Relaxed structures from a DFT study of these cases:
- (cyclopentadienyl)tris(dimethylamido)hafnium adsorbed on a full inhibitor layer of trimethoxy(propyl)silane (bound by Si(nPr)(OMe)3 → SiC6H15O3* + ½ H2; 1.9 per nm²) on bare Ru(0001)
- the reaction HfCp(NMe2)3 → C11H22HfN3* + H* (by C-H scission; HfCp(NMe2)3 = (cyclopentadienyl)tris(dimethylamido)hafnium) at a full inhibitor layer of trimethoxy(propyl)silane (bound by Si(nPr)(OMe)3 → SiC6H15O3* + ½ H2; 1.9 per nm²) on bare Ru(0001)
- the reaction [C6H15O3Si]* + HfCp(NMe2)3 → NMe2* + [C6H15O3Si]Hf(C5H5)(NMe2)2* (HfCp(NMe2)3 = (cyclopentadienyl)tris(dimethylamido)hafnium) at a full inhibitor layer of trimethoxy(propyl)silane (bound by Si(nPr)(OMe)3 → SiC6H15O3* + ½ H2; 1.9 per nm²) on bare Ru(0001)
- the reaction HfCp(NMe2)3 → Hf(C5H5)(NMe2)2* + NMe2* (HfCp(NMe2)3 = (cyclopentadienyl)tris(dimethylamido)hafnium) at a full inhibitor layer of trimethoxy(propyl)silane (bound by Si(nPr)(OMe)3 → SiC6H15O3* + ½ H2; 1.9 per nm²) on bare Ru(0001)
- (cyclopentadienyl)tris(dimethylamido)hafnium adsorbed on a full inhibitor layer of trimethoxy(propyl)silane (bound by Si(nPr)(OMe)3 → SiC6H15O3* + ½ H2; 1.9 per nm²), less one molecule per cell, on bare Ru(0001)
- the reaction HfCp(NMe2)3 → C11H22HfN3* + H* (by C-H scission; HfCp(NMe2)3 = (cyclopentadienyl)tris(dimethylamido)hafnium) at a full inhibitor layer of trimethoxy(propyl)silane (bound by Si(nPr)(OMe)3 → SiC6H15O3* + ½ H2; 1.9 per nm²), less one molecule per cell, on bare Ru(0001)

They can include metastable forms and reference structures, such as a clean host or a free molecule. Learned potentials proposed many of the starting structures, and made any amorphous part.

A slab (C29H68HfN3O9Ru100Si3), relaxed in r2SCAN+rVV10 with the first 50 atoms held:
213
Lattice="13.485 0 0 -6.7425 11.6784 0 0 0 30" pbc="T T F"
Ru 0 1.557 6
Ru 2.697 1.557 6
Ru 5.394 1.557 6
Ru 8.091 1.557 6
Ru 10.788 1.557 6
Ru -1.349 3.893 6
Ru 1.348 3.893 6
Ru 4.045 3.893 6
Ru 6.742 3.893 6
Ru 9.439 3.893 6
Ru -2.697 6.229 6
Ru 0 6.229 6
Ru 2.697 6.229 6
Ru 5.394 6.229 6
Ru 8.091 6.229 6
Ru -4.046 8.564 6
Ru -1.349 8.564 6
Ru 1.348 8.564 6
Ru 4.045 8.564 6
Ru 6.742 8.564 6
Ru -5.394 10.9 6
Ru -2.697 10.9 6
Ru 0 10.9 6
Ru 2.697 10.9 6
Ru 5.394 10.9 6
Ru 1.348 0.779 8.126
Ru 4.045 0.779 8.126
Ru 6.742 0.779 8.126
Ru 9.439 0.779 8.126
Ru 12.136 0.779 8.126
Ru 0 3.114 8.126
Ru 2.697 3.114 8.126
Ru 5.394 3.114 8.126
Ru 8.091 3.114 8.126
Ru 10.788 3.114 8.126
Ru -1.349 5.45 8.126
Ru 1.348 5.45 8.126
Ru 4.045 5.45 8.126
Ru 6.742 5.45 8.126
Ru 9.439 5.45 8.126
Ru -2.697 7.786 8.126
Ru 0 7.786 8.126
Ru 2.697 7.786 8.126
Ru 5.394 7.786 8.126
Ru 8.091 7.786 8.126
Ru -4.046 10.121 8.126
Ru -1.349 10.121 8.126
Ru 1.348 10.121 8.126
Ru 4.045 10.121 8.126
Ru 6.742 10.121 8.126
Ru 0 1.553 10.249
Ru 2.691 1.557 10.246
Ru 5.4 1.554 10.248
Ru 4.043 3.893 10.249
Ru -2.695 6.225 10.242
Ru 5.389 6.227 10.24
Ru -1.348 8.571 10.246
Ru 5.391 10.906 10.25
Ru 8.09 1.553 10.257
Ru 10.789 1.558 10.254
Ru -1.347 3.893 10.251
Ru 1.345 3.898 10.263
Ru 6.739 3.892 10.257
Ru 9.442 3.897 10.252
Ru -0.002 6.224 10.254
Ru 2.695 6.228 10.256
Ru 8.09 6.24 10.255
Ru -4.055 8.567 10.268
Ru 1.346 8.56 10.256
Ru 4.043 8.564 10.251
Ru 6.75 8.564 10.256
Ru -5.391 10.895 10.269
Ru -2.695 10.9 10.25
Ru 0.003 10.907 10.254
Ru 2.692 10.901 10.264
Ru 1.356 0.791 12.281
Ru 4.017 0.8 12.279
Ru 9.473 0.798 12.347
Ru 12.136 0.779 12.27
Ru -0.004 3.084 12.339
Ru 2.725 3.094 12.281
Ru 5.359 3.128 12.305
Ru 8.107 3.143 12.288
Ru 10.768 3.12 12.279
Ru 4.055 5.445 12.289
Ru 6.731 5.42 12.296
Ru 9.424 5.423 12.284
Ru 1.377 5.466 12.345
Ru -2.686 7.792 12.285
Ru -0.006 7.801 12.276
Ru 2.726 7.786 12.284
Ru 5.348 7.782 12.283
Ru -4.017 10.136 12.349
Ru -1.348 10.108 12.274
Ru 1.347 10.084 12.342
Ru 4.053 10.112 12.274
Ru 6.703 10.14 12.34
Ru 6.721 0.804 12.355
Ru -1.381 5.465 12.356
Ru 8.074 7.754 12.368
H -2.468 7.591 14.447
C 6.52 0.776 14.52
C -1.534 5.625 14.526
H 6.635 5.806 14.467
H 5.771 7.338 14.55
C 7.937 7.545 14.548
O 9.469 0.744 14.633
H 5.369 2.631 14.604
O -0.057 3.136 14.618
O 1.316 5.5 14.641
H -0.724 7.633 14.646
O 1.354 10.118 14.608
O 6.697 10.156 14.627
H 5.747 0.007 14.654
H 7.875 3.219 14.748
O -4.108 10.053 14.66
H 3.347 0.302 14.807
H -2.45 5.087 14.811
H 4.747 10.753 14.765
H 0.448 1.176 14.943
H 8.817 6.973 14.876
H 2.909 8.779 14.867
H 1.812 2.311 15.037
H 3.177 6.272 15.003
C 6.661 6.812 14.953
C -1.621 7.08 14.974
Si 8.055 0.025 15.12
H 11.363 1.382 15.076
Si -0.076 4.733 15.124
Si 7.998 9.255 15.144
C 6.095 2.066 15.229
H 10.116 2.638 15.159
H 3.058 4.516 15.219
C 0.758 2.165 15.298
H 1.291 8.181 15.291
C 1.957 9.044 15.341
C 10.338 1.591 15.389
C 2.545 5.467 15.388
C 5.5 10.285 15.406
C -3.533 11.101 15.448
C 7.237 2.991 15.616
H 5.138 9.306 15.728
H -2.56 10.769 15.824
H 6.87 3.949 15.986
H 5.533 1.812 16.139
H 5.7 10.909 16.28
H -4.19 11.351 16.285
H 0.629 2.252 16.378
H 7.863 2.545 16.396
H 2.332 5.599 16.449
C 6.433 6.579 16.446
H 2.121 9.344 16.379
H 10.207 1.394 16.456
C -1.827 7.329 16.467
H 5.524 5.992 16.609
H -1.948 8.398 16.667
O 0.129 4.648 16.762
H -2.724 6.816 16.826
O 7.872 9.51 16.774
O 1.495 11.643 16.764
H 7.273 6.033 16.883
H -0.974 6.967 17.046
H 6.328 7.523 16.986
H 3.566 1.597 17.141
H 4.935 3.881 17.104
H -0.159 10.396 17.07
H -1.865 4.554 17.361
H -0.94 3.052 17.568
C -0.881 4.146 17.617
H 8.725 7.783 17.569
C 0.404 11.2 17.56
H 6.462 0.348 17.781
C 3.423 2.423 17.821
C 4.14 3.638 17.792
C -4.827 8.859 17.754
H -3.813 9.268 17.782
H 7.858 4.182 18.278
H 0.797 10.817 18.504
H -3.174 11.531 18.53
H -0.638 4.432 18.642
H 8.192 9.018 18.729
C 3.651 4.458 18.835
H 8.408 1.887 18.901
C 2.483 2.49 18.88
H 6.436 4.969 18.982
H 3.998 5.45 19.084
H -1.939 10.381 19.058
H 1.793 1.709 19.167
C 7.247 4.269 19.19
C -2.672 11.126 19.408
C 2.622 3.749 19.504
N 6.74 2.981 19.613
C 7.839 2.059 19.828
Hf 4.786 2.526 19.987
H 7.885 4.721 19.965
H -3.42 10.576 20.001
N 4.701 0.487 20.188
H 7.478 1.092 20.179
H 2.06 4.104 20.355
H 8.544 2.452 20.577
H -0.609 10.87 21.065
C -1.403 11.576 21.355
N 4.672 3.113 21.939
H 5.785 0.666 21.989
H -2.127 11.012 21.964
H 2.805 2.164 22.141
H 6.494 4.126 22.11
C 3.492 2.796 22.714
C 5.6 3.918 22.699
H 2.939 3.698 23.021
H 5.158 4.879 23.005
H 3.749 2.245 23.632
H 5.913 3.405 23.623

A slab (C29H68HfN3O9Ru100Si3), relaxed in r2SCAN+rVV10 with the first 50 atoms held:
213
Lattice="13.485 0 0 -6.7425 11.6784 0 0 0 30" pbc="T T F"
Ru 0 1.557 6
Ru 2.697 1.557 6
Ru 5.394 1.557 6
Ru 8.091 1.557 6
Ru 10.788 1.557 6
Ru -1.349 3.893 6
Ru 1.348 3.893 6
Ru 4.045 3.893 6
Ru 6.742 3.893 6
Ru 9.439 3.893 6
Ru -2.697 6.229 6
Ru 0 6.229 6
Ru 2.697 6.229 6
Ru 5.394 6.229 6
Ru 8.091 6.229 6
Ru -4.046 8.564 6
Ru -1.349 8.564 6
Ru 1.348 8.564 6
Ru 4.045 8.564 6
Ru 6.742 8.564 6
Ru -5.394 10.9 6
Ru -2.697 10.9 6
Ru 0 10.9 6
Ru 2.697 10.9 6
Ru 5.394 10.9 6
Ru 1.348 0.779 8.126
Ru 4.045 0.779 8.126
Ru 6.742 0.779 8.126
Ru 9.439 0.779 8.126
Ru 12.136 0.779 8.126
Ru 0 3.114 8.126
Ru 2.697 3.114 8.126
Ru 5.394 3.114 8.126
Ru 8.091 3.114 8.126
Ru 10.788 3.114 8.126
Ru -1.349 5.45 8.126
Ru 1.348 5.45 8.126
Ru 4.045 5.45 8.126
Ru 6.742 5.45 8.126
Ru 9.439 5.45 8.126
Ru -2.697 7.786 8.126
Ru 0 7.786 8.126
Ru 2.697 7.786 8.126
Ru 5.394 7.786 8.126
Ru 8.091 7.786 8.126
Ru -4.046 10.121 8.126
Ru -1.349 10.121 8.126
Ru 1.348 10.121 8.126
Ru 4.045 10.121 8.126
Ru 6.742 10.121 8.126
Ru 2.692 1.557 10.247
Ru 5.397 1.551 10.25
Ru 8.088 1.554 10.249
Ru 9.441 3.896 10.248
Ru -2.692 6.226 10.241
Ru 5.389 6.229 10.243
Ru -1.348 8.571 10.243
Ru 4.039 8.567 10.248
Ru 0 1.552 10.253
Ru 10.791 1.556 10.255
Ru -1.344 3.895 10.251
Ru 1.347 3.897 10.262
Ru 4.041 3.895 10.255
Ru 6.741 3.894 10.25
Ru -0.001 6.225 10.253
Ru 2.697 6.228 10.258
Ru 8.089 6.241 10.254
Ru -4.06 8.564 10.267
Ru 1.347 8.562 10.258
Ru 6.746 8.563 10.256
Ru -5.392 10.898 10.268
Ru -2.693 10.903 10.251
Ru 0.002 10.905 10.253
Ru 2.693 10.901 10.263
Ru 5.389 10.906 10.251
Ru 1.357 0.79 12.287
Ru 4.013 0.798 12.285
Ru 9.467 0.802 12.343
Ru 12.138 0.774 12.273
Ru 0.001 3.084 12.34
Ru 2.72 3.093 12.286
Ru 5.364 3.127 12.31
Ru 8.117 3.149 12.269
Ru 10.777 3.117 12.275
Ru 6.739 5.429 12.302
Ru 9.427 5.419 12.278
Ru 1.374 5.468 12.345
Ru 4.056 5.454 12.292
Ru -2.678 7.796 12.28
Ru -0.003 7.807 12.275
Ru 2.723 7.793 12.287
Ru 5.345 7.78 12.284
Ru -4.019 10.127 12.347
Ru -1.347 10.11 12.274
Ru 1.347 10.1 12.346
Ru 4.048 10.102 12.279
Ru 6.707 10.134 12.341
Ru 6.718 0.812 12.353
Ru -1.379 5.468 12.359
Ru 8.059 7.739 12.367
H 5.573 2.973 14.346
H 6.863 5.601 14.423
H -2.438 7.59 14.447
C 6.52 0.995 14.516
C -1.559 5.596 14.53
O 9.452 0.82 14.643
O -0.049 3.123 14.633
O 1.287 5.505 14.631
C 8.078 7.435 14.551
O -4.11 9.956 14.583
O 6.734 10.068 14.587
O 1.295 10.25 14.613
H 9.1 7.075 14.72
H 5.655 0.367 14.752
H 0.693 1.221 14.816
H -2.47 5.044 14.807
H 5.261 7.549 14.783
H -0.728 7.582 14.783
H 9.555 2.882 14.925
H 1.347 8.232 14.893
H 11.086 1.995 15.032
C 6.262 2.404 15.033
H 7.178 3.009 15.046
H 3.038 6.495 14.952
C -1.654 7.039 15.023
H 4.727 9.969 15.04
H 3.452 0.104 15.06
Si 7.994 0.153 15.132
Si -0.089 4.723 15.129
C 7.088 6.432 15.144
Si 8.018 9.154 15.123
H 5.445 11.588 15.061
H 1.856 2.496 15.229
C 10.025 1.962 15.294
C 0.808 2.19 15.316
H 3.114 4.758 15.285
H -2.218 10.372 15.253
C 5.616 10.542 15.333
C 2.493 5.655 15.387
C -3.239 10.739 15.393
C 1.604 9.133 15.453
C 5.763 7.011 15.606
H 2.673 9.105 15.682
H 5.083 6.221 15.93
H 7.556 5.889 15.981
H 4.581 1.959 16.298
H 9.899 1.885 16.376
H 0.522 2.116 16.367
C 5.559 2.442 16.383
H 2.251 5.843 16.435
H 5.895 7.712 16.438
H 1.017 9.186 16.374
H 5.814 10.444 16.402
H -3.532 10.656 16.44
C -1.981 7.221 16.504
H 5.396 3.468 16.725
H -2.149 8.276 16.741
O 7.944 9.436 16.746
O 8.088 0.118 16.78
O 0.145 4.652 16.763
H -2.884 6.665 16.772
H 3.356 11.218 16.903
H 6.128 1.909 17.149
H -1.416 3.296 17.092
H -1.161 6.859 17.129
H 8.369 7.511 17.428
H 2.762 1.193 17.514
C 2.476 11.387 17.533
C -0.783 4.015 17.627
H 2.887 3.85 17.732
C 8.314 8.546 17.781
H -0.897 11.063 17.929
H -1.434 4.756 18.098
H 5.666 5.387 18.058
H 2.252 10.461 18.07
H -4.196 8.825 18.192
H -2.624 11.34 18.192
H 9.461 0.483 18.267
C 2.551 1.762 18.407
H -0.228 3.482 18.402
H 7.41 3.762 18.377
C 2.613 3.167 18.521
H 7.568 8.604 18.578
C -1.682 11.136 18.697
C 5.306 5.182 19.079
H 4.234 5.379 19.105
H -1.765 10.146 19.175
C 7.038 3.601 19.402
N 5.607 3.83 19.485
N 5.357 0.484 19.673
C 2.154 1.233 19.66
H 7.294 2.578 19.685
H 5.797 5.917 19.737
H 7.43 0.047 19.752
C 2.253 3.513 19.844
H 2.032 0.185 19.895
Hf 4.428 2.272 20.087
H 7.594 4.283 20.064
H 2.213 4.511 20.255
C 6.552 0.111 20.412
C 1.967 2.316 20.55
H -0.31 10.801 20.883
H 6.767 0.833 21.202
H 1.676 2.246 21.587
N 4.807 2.369 22.088
H 5.722 4.245 22.198
H 3.938 0.472 22.345
C 4.34 1.297 22.942
C 5.352 3.461 22.861
H 6.188 3.124 23.495
H 4.602 3.906 23.535
H 5.155 0.887 23.557
H 3.549 1.63 23.633

A slab (C18H45O9Ru100Si3), relaxed in r2SCAN+rVV10 with the first 50 atoms held:
175
Lattice="13.485 0 0 -6.7425 11.6784 0 0 0 27.5" pbc="T T F"
Ru 0 1.557 6
Ru 2.697 1.557 6
Ru 5.394 1.557 6
Ru 8.091 1.557 6
Ru 10.788 1.557 6
Ru -1.349 3.893 6
Ru 1.348 3.893 6
Ru 4.045 3.893 6
Ru 6.742 3.893 6
Ru 9.439 3.893 6
Ru -2.697 6.229 6
Ru 0 6.229 6
Ru 2.697 6.229 6
Ru 5.394 6.229 6
Ru 8.091 6.229 6
Ru -4.046 8.564 6
Ru -1.349 8.564 6
Ru 1.348 8.564 6
Ru 4.045 8.564 6
Ru 6.742 8.564 6
Ru -5.394 10.9 6
Ru -2.697 10.9 6
Ru 0 10.9 6
Ru 2.697 10.9 6
Ru 5.394 10.9 6
Ru 1.348 0.779 8.126
Ru 4.045 0.779 8.126
Ru 6.742 0.779 8.126
Ru 9.439 0.779 8.126
Ru 12.136 0.779 8.126
Ru 0 3.114 8.126
Ru 2.697 3.114 8.126
Ru 5.394 3.114 8.126
Ru 8.091 3.114 8.126
Ru 10.788 3.114 8.126
Ru -1.349 5.45 8.126
Ru 1.348 5.45 8.126
Ru 4.045 5.45 8.126
Ru 6.742 5.45 8.126
Ru 9.439 5.45 8.126
Ru -2.697 7.786 8.126
Ru 0 7.786 8.126
Ru 2.697 7.786 8.126
Ru 5.394 7.786 8.126
Ru 8.091 7.786 8.126
Ru -4.046 10.121 8.126
Ru -1.349 10.121 8.126
Ru 1.348 10.121 8.126
Ru 4.045 10.121 8.126
Ru 6.742 10.121 8.126
Ru 2.688 1.552 10.25
Ru 8.086 1.554 10.246
Ru 1.348 3.896 10.247
Ru -2.691 6.226 10.243
Ru 0 6.224 10.23
Ru 5.39 6.228 10.242
Ru -1.347 8.574 10.236
Ru 4.045 8.564 10.241
Ru 0.005 1.561 10.256
Ru 5.404 1.554 10.257
Ru 10.781 1.554 10.254
Ru -1.345 3.887 10.259
Ru 4.048 3.891 10.256
Ru 6.74 3.895 10.26
Ru 9.446 3.898 10.271
Ru 2.694 6.226 10.252
Ru 8.091 6.235 10.264
Ru -4.057 8.569 10.265
Ru 1.348 8.565 10.26
Ru 6.748 8.564 10.257
Ru -5.397 10.899 10.27
Ru -2.695 10.901 10.255
Ru 0.001 10.904 10.256
Ru 2.686 10.898 10.261
Ru 5.392 10.899 10.258
Ru 9.448 0.748 12.28
Ru 1.352 0.802 12.292
Ru 4.02 0.803 12.286
Ru 12.129 0.76 12.275
Ru 0.048 3.129 12.345
Ru 2.717 3.11 12.293
Ru 5.366 3.129 12.302
Ru 8.095 3.117 12.296
Ru 10.791 3.069 12.329
Ru 4.018 5.448 12.3
Ru 6.716 5.439 12.299
Ru -1.388 5.477 12.331
Ru 1.371 5.475 12.282
Ru 9.451 5.466 12.296
Ru -2.671 7.814 12.28
Ru 0.005 7.77 12.27
Ru 2.714 7.767 12.295
Ru 5.344 7.777 12.279
Ru -1.357 10.113 12.271
Ru 4.028 10.125 12.28
Ru 6.695 10.128 12.342
Ru 6.739 0.792 12.383
Ru 8.069 7.751 12.364
Ru -4.033 10.136 12.351
Ru 1.34 10.103 12.356
H 8.447 2.764 14.292
C -2.082 5.667 14.386
H 6.737 5.705 14.393
H 10.297 5.489 14.467
C 7.956 7.508 14.542
H -2.359 7.824 14.455
H 5.406 0.566 14.602
C 6.453 0.902 14.553
O 10.973 2.939 14.606
H 5.784 2.962 14.575
O 0.044 3.504 14.644
O -4.176 10.029 14.628
O 1.098 9.985 14.646
O 6.636 10.082 14.616
H 12.091 1.181 14.662
H 5.807 7.173 14.656
H -0.717 7.299 14.748
H 1.531 7.977 14.749
H 4.648 10.551 14.754
H 3.161 0.311 14.875
H 10.321 1.02 14.931
H 8.877 7.005 14.865
H 1.942 2.858 15.046
C 6.747 6.678 14.957
C -1.759 7.038 14.978
C 11.2 1.628 15.137
Si -1.43 4.118 15.087
Si 7.957 9.217 15.143
C 6.48 2.318 15.156
C 7.842 2.983 15.205
H 1.715 4.612 15.197
H 7.778 4.063 15.323
C 1.703 8.882 15.342
C 1.259 3.637 15.396
H 2.78 9.04 15.417
C 5.443 10.164 15.402
C -3.531 11.038 15.417
Si 0.577 11.301 15.524
H -2.493 10.736 15.554
H 5.15 9.177 15.77
H 8.464 2.569 16
H 11.37 1.688 16.217
H 6.056 2.321 16.174
H 5.615 10.835 16.246
H 1.251 8.769 16.33
O 8.583 0.263 16.361
C 6.651 6.299 16.435
H -4.032 11.143 16.381
H 1.044 3.516 16.458
C -1.998 7.232 16.473
H 5.833 5.593 16.602
O -1.345 4.026 16.733
H -3.023 6.968 16.743
H -1.82 8.275 16.748
O -0.384 10.558 16.659
H 7.578 5.831 16.779
O 7.821 9.484 16.766
H 10.124 4.539 16.989
H -1.322 6.604 17.056
H 6.473 7.184 17.052
H 3.415 10.813 17.095
H 5.058 0.368 17.319
C 2.518 11.334 17.443
C 10.975 4.12 17.537
H 8.639 7.838 17.742
C -0.967 11.314 17.705
C -4.881 8.929 17.802
H -3.853 9.306 17.772
H 10.692 3.126 17.897
H 1.884 10.614 17.971
H 9.566 0.435 18.146
H 6.532 0.174 18.286
H -2.302 4.759 18.397
H -1.496 10.628 18.37
H 8.154 9.211 18.755

A slab (C29H68HfN3O9Ru100Si3), relaxed in r2SCAN+rVV10 with the first 50 atoms held:
213
Lattice="13.485 0 0 -6.7425 11.6784 0 0 0 30" pbc="T T F"
Ru 0 1.557 6
Ru 2.697 1.557 6
Ru 5.394 1.557 6
Ru 8.091 1.557 6
Ru 10.788 1.557 6
Ru -1.349 3.893 6
Ru 1.348 3.893 6
Ru 4.045 3.893 6
Ru 6.742 3.893 6
Ru 9.439 3.893 6
Ru -2.697 6.229 6
Ru 0 6.229 6
Ru 2.697 6.229 6
Ru 5.394 6.229 6
Ru 8.091 6.229 6
Ru -4.046 8.564 6
Ru -1.349 8.564 6
Ru 1.348 8.564 6
Ru 4.045 8.564 6
Ru 6.742 8.564 6
Ru -5.394 10.9 6
Ru -2.697 10.9 6
Ru 0 10.9 6
Ru 2.697 10.9 6
Ru 5.394 10.9 6
Ru 1.348 0.779 8.126
Ru 4.045 0.779 8.126
Ru 6.742 0.779 8.126
Ru 9.439 0.779 8.126
Ru 12.136 0.779 8.126
Ru 0 3.114 8.126
Ru 2.697 3.114 8.126
Ru 5.394 3.114 8.126
Ru 8.091 3.114 8.126
Ru 10.788 3.114 8.126
Ru -1.349 5.45 8.126
Ru 1.348 5.45 8.126
Ru 4.045 5.45 8.126
Ru 6.742 5.45 8.126
Ru 9.439 5.45 8.126
Ru -2.697 7.786 8.126
Ru 0 7.786 8.126
Ru 2.697 7.786 8.126
Ru 5.394 7.786 8.126
Ru 8.091 7.786 8.126
Ru -4.046 10.121 8.126
Ru -1.349 10.121 8.126
Ru 1.348 10.121 8.126
Ru 4.045 10.121 8.126
Ru 6.742 10.121 8.126
Ru 0.009 1.555 10.247
Ru 5.398 1.556 10.239
Ru 10.788 1.556 10.245
Ru -1.345 3.897 10.241
Ru 9.445 3.894 10.249
Ru -2.694 6.231 10.231
Ru 0.001 6.23 10.242
Ru -1.345 8.572 10.237
Ru 4.043 8.563 10.245
Ru 2.686 1.569 10.251
Ru 8.092 1.55 10.253
Ru 1.349 3.892 10.266
Ru 4.029 3.886 10.268
Ru 6.739 3.894 10.256
Ru 2.688 6.22 10.274
Ru 5.387 6.232 10.25
Ru 8.085 6.237 10.256
Ru -4.059 8.571 10.258
Ru 1.35 8.565 10.254
Ru 6.743 8.563 10.257
Ru -5.394 10.9 10.268
Ru -2.693 10.907 10.256
Ru 0.006 10.9 10.25
Ru 2.692 10.899 10.265
Ru 5.39 10.901 10.25
Ru 1.337 0.776 12.288
Ru 4.039 0.768 12.274
Ru 9.473 0.789 12.337
Ru 12.145 0.767 12.262
Ru 5.412 3.126 12.283
Ru 8.116 3.143 12.28
Ru 10.785 3.109 12.26
Ru 6.741 5.434 12.282
Ru 9.433 5.437 12.278
Ru -1.422 5.493 12.335
Ru 4.043 5.467 12.323
Ru -2.68 7.806 12.27
Ru 0.006 7.796 12.27
Ru 2.711 7.779 12.289
Ru 5.344 7.792 12.285
Ru -4.018 10.132 12.333
Ru -1.338 10.111 12.274
Ru 1.349 10.08 12.347
Ru 4.056 10.105 12.275
Ru 6.713 10.137 12.343
Ru 6.73 0.805 12.35
Ru -0.071 3.082 12.351
Ru 1.318 5.521 12.353
Ru 8.061 7.754 12.36
Ru 2.776 3.058 12.457
H 1.422 3.842 13.214
H 5.905 3.022 14.409
H 3.394 5.295 14.385
C -2.034 5.678 14.426
H -2.831 7.719 14.355
C 6.606 0.968 14.513
H 4.159 2.024 14.496
H 6.763 5.749 14.512
C 7.977 7.521 14.542
O 9.47 0.739 14.603
C 3.235 2.624 14.614
O -0.561 3.169 14.604
H 8.431 3.159 14.554
H 10.479 5.178 14.61
O -4.014 9.96 14.572
O 6.834 10.154 14.648
H 5.825 7.208 14.739
O 1.364 10.159 14.733
H 5.717 0.382 14.754
H 5.025 4.677 14.779
H 8.873 6.948 14.802
H -1.142 7.628 14.779
H 2.833 8.716 14.816
H 4.857 10.598 14.775
H 11.449 1.033 14.905
H 0.245 1.307 14.868
H 2.465 1.909 14.904
C -2.093 7.117 14.945
H 0.794 7.477 14.876
O 0.8 5.413 14.961
C 6.774 6.732 15.037
H -2.021 10.131 15.024
Si 8.044 0.096 15.14
C 6.468 2.371 15.111
H -2.967 11.644 15.09
H 10.441 2.446 15.233
Si -0.681 4.727 15.174
C 4.024 4.829 15.197
Si 8.113 9.216 15.164
C 10.507 1.36 15.342
C -2.977 10.579 15.324
C 7.754 3.111 15.428
C 5.633 10.184 15.422
C 0.051 2.2 15.47
C 1.141 6.664 15.522
C 2.353 9.433 15.488
H 2.226 6.722 15.554
N 3.406 3.62 15.67
H 7.551 4.142 15.715
H 5.332 9.178 15.727
H 0.971 2.6 15.885
H 3.111 10.105 15.889
H 5.834 2.334 16.005
H 4.109 5.587 15.982
H 8.305 2.635 16.244
H -0.629 1.957 16.289
H 1.866 8.928 16.325
H 5.779 10.81 16.307
H 10.442 1.075 16.396
C -2.492 7.275 16.411
H -3.145 10.437 16.393
C 6.762 6.46 16.54
H 0.727 6.778 16.531
H -3.42 6.741 16.626
H -2.636 8.325 16.669
O 8.209 0.126 16.788
H 1.49 0.497 16.769
O -0.787 4.573 16.823
H 6.02 5.706 16.8
O -5.417 9.542 16.773
H 10.615 4.399 16.908
H 7.737 6.092 16.876
H 3.178 0.982 17
H -1.718 6.873 17.067
H 6.533 7.367 17.105
H 0.151 10.263 17.3
H 6.228 0.233 17.431
H 2.838 6.603 17.429
C 2.217 0.85 17.513
C -1.97 4.171 17.489
C 0.387 11.301 17.565
H 11.533 3.095 17.691
H 6.273 3.755 17.674
Hf 3.224 3.467 17.776
H 8.64 7.896 17.916
C -4.965 8.978 17.98
H 2.352 0.04 18.245
N 1.81 2.084 18.155
H -0.16 1.373 18.335
C 2.867 5.914 18.255
H -4.003 9.413 18.272
H 6.985 2.299 18.359
H -2.037 4.7 18.444
N 4.87 2.401 18.473
C 6.174 3.031 18.486
H 0.743 5.279 18.461
H 0.682 11.33 18.614
C 1.76 5.243 18.825
H 5.031 5.896 18.789
H 7.791 9.205 18.762
C 0.602 1.907 18.92
C 4.026 5.551 18.981
H 0.18 2.866 19.214
H 6.365 3.565 19.434
H 5.491 0.687 19.549
H 3.76 1.052 19.648
C 4.753 1.499 19.6
H 0.779 1.307 19.827
C 2.242 4.486 19.922
C 3.633 4.676 20.017
H 4.929 2.015 20.561
H 1.654 3.847 20.562
H 4.29 4.207 20.733
